Relaxed crystal structures

LaSiO3F (P-62c), relaxed in HSE06:
{"group": "P-62c", "cell": {"a": 7.083, "c": 10.896}, "sites": [["La", "6g", 0.3568, 0, 0], ["Si", "6h", 0.0478, 0.7762, 0.25], ["O", "6h", 0.2352, 0.0423, 0.25], ["O", "12i", 0.0785, 0.683, 0.1233], ["F", "2a", 0, 0, 0], ["F", "4f", "1/3", "2/3", 0.5736]]}

Ba3Ta6Si4O26 (P-62m), relaxed in HSE06:
{"group": "P-62m", "cell": {"a": 9.035, "c": 7.743}, "sites": [["Ba", "3f", 0.3991, 0, 0], ["Ta", "6i", 0.762, 0, 0.2554], ["Si", "4h", "1/3", "2/3", 0.294], ["O", "2d", "1/3", "2/3", 0.5], ["O", "3f", 0.7682, 0, 0], ["O", "3g", 0.7237, 0, 0.5], ["O", "6i", 0.178, 0, 0.2631], ["O", "12l", 0.1826, 0.6948, 0.2167]]}
